Relaxed structures: Fm-3m Pb(111) on P-3m1 SrMg2Sb2(0001)

7 cells of Pb(111) on 4 of SrMg2Sb2(0001), with [12-3] along [11-20]; the film is strained by +1.5% and +1.5% in the plane and −1.7% along its normal. The learned potential PET-MAD placed the film on the substrate, for up to three pairs of terminations. DFT then relaxed up to 6 Å on each side of the interface, with the rest of the substrate held and the rest of the film rigid, and the same atoms of each slab alone.

The interface (Mg24Pb35Sb24Sr12), relaxed in r2SCAN+rVV10:
95
Lattice="9.4272 0 0 -4.7136 8.1642 0 0 0 48" pbc="T T F"
Mg 2.353 1.365 6.535
Mg 7.067 1.365 6.535
Mg -0.004 5.447 6.535
Mg 4.71 5.447 6.535
Sb -0.002 2.724 7.09
Sb 4.712 2.724 7.09
Sb -2.359 6.806 7.09
Sb 2.355 6.806 7.09
Sr 0.002 0.002 9.197
Sr 4.716 0.002 9.197
Sr -2.354 4.084 9.197
Sr 2.359 4.084 9.197
Sb 2.357 1.361 11.188
Sb 7.07 1.361 11.188
Sb 0 5.443 11.188
Sb 4.714 5.443 11.188
Mg 0 2.721 12.084
Mg 4.714 2.721 12.084
Mg -2.357 6.803 12.084
Mg 2.357 6.803 12.084
Mg 2.357 1.361 14.088
Mg 7.07 1.361 14.088
Mg 0 5.443 14.088
Mg 4.714 5.443 14.088
Sb 0 2.721 14.985
Sb 4.714 2.721 14.985
Sb -2.357 6.803 14.985
Sb 2.357 6.803 14.985
Sr 0 0 16.998
Sr 4.714 0 16.998
Sr -2.357 4.082 16.998
Sr 2.357 4.082 16.998
Sb 2.357 1.361 19.012
Sb 7.07 1.361 19.012
Sb 0 5.443 19.012
Sb 4.714 5.443 19.012
Mg 0 2.721 19.909
Mg 4.714 2.721 19.909
Mg -2.357 6.803 19.909
Mg 2.357 6.803 19.909
Mg 2.357 1.361 21.913
Mg 7.07 1.361 21.913
Mg 0 5.443 21.913
Mg 4.714 5.443 21.913
Sb 0 2.721 22.809
Sb 4.714 2.721 22.809
Sb -2.357 6.803 22.809
Sb 2.357 6.803 22.809
Sr 4.708 0.002 24.806
Sr -2.364 4.108 24.808
Sr 2.381 4.085 24.812
Sr 4.714 8.152 24.809
Sb 7.027 1.408 26.825
Sb 0.053 5.46 26.844
Sb 4.723 5.456 26.839
Sb 2.348 1.321 26.862
Mg 0 2.724 27.62
Mg 2.427 6.856 27.648
Mg 4.646 2.77 27.694
Mg -2.338 6.732 27.683
Pb 6.284 1.268 30.017
Pb 2.898 0.548 30.091
Pb 0.532 6.124 30.094
Pb -2.728 4.904 30.434
Pb 4.187 7.321 30.433
Pb 3.379 4.011 30.45
Pb -0.016 2.75 30.627
Pb 2.096 2.187 32.986
Pb 8.006 1.065 33.09
Pb 5.333 3.283 33.077
Pb -0.741 4.653 33.135
Pb 2.607 5.821 33.072
Pb -3.277 6.982 33.071
Pb 0.027 8.092 33.098
Pb 0.602 0.705 35.858
Pb 3.969 1.872 35.858
Pb 7.336 3.038 35.858
Pb 1.276 4.204 35.858
Pb 4.642 5.371 35.858
Pb -1.418 6.537 35.858
Pb 1.949 7.703 35.858
Pb 2.62 0.317 38.741
Pb 5.987 1.483 38.741
Pb -0.073 2.65 38.741
Pb 3.293 3.816 38.741
Pb -2.767 4.982 38.741
Pb 0.6 6.149 38.741
Pb 3.967 7.315 38.741
Pb 8.012 1.102 41.445
Pb 1.952 2.268 41.445
Pb 5.319 3.434 41.445
Pb -0.742 4.601 41.445
Pb 2.625 5.767 41.445
Pb -3.435 6.933 41.445
Pb -0.068 8.1 41.445

The strained slab of Fm-3m Pb(111) alone (Pb35), relaxed in r2SCAN+rVV10:
35
Lattice="9.4272 0 0 -4.7136 8.1642 0 0 0 25.6" pbc="T T F"
Pb 2.723 0.416 7.373
Pb 6.09 1.579 7.372
Pb 0.03 2.747 7.373
Pb 3.396 3.914 7.373
Pb -2.664 5.078 7.373
Pb 0.702 6.245 7.373
Pb 4.069 7.413 7.373
Pb 8.117 1.149 9.987
Pb 2.056 2.315 9.987
Pb 5.423 3.481 9.986
Pb -0.638 4.648 9.987
Pb 2.729 5.813 9.987
Pb -3.331 6.98 9.986
Pb 0.036 8.147 9.987
Pb 0.704 0.729 12.79
Pb 4.071 1.896 12.79
Pb 7.437 3.062 12.79
Pb 1.377 4.228 12.79
Pb 4.744 5.394 12.79
Pb -1.316 6.561 12.79
Pb 2.05 7.727 12.79
Pb 2.721 0.341 15.672
Pb 6.088 1.507 15.672
Pb 0.028 2.674 15.672
Pb 3.395 3.84 15.672
Pb -2.665 5.006 15.672
Pb 0.701 6.172 15.672
Pb 4.068 7.339 15.672
Pb 8.114 1.126 18.377
Pb 2.053 2.292 18.377
Pb 5.42 3.458 18.377
Pb -0.64 4.625 18.377
Pb 2.727 5.791 18.377
Pb -3.334 6.957 18.377
Pb 0.033 8.123 18.377
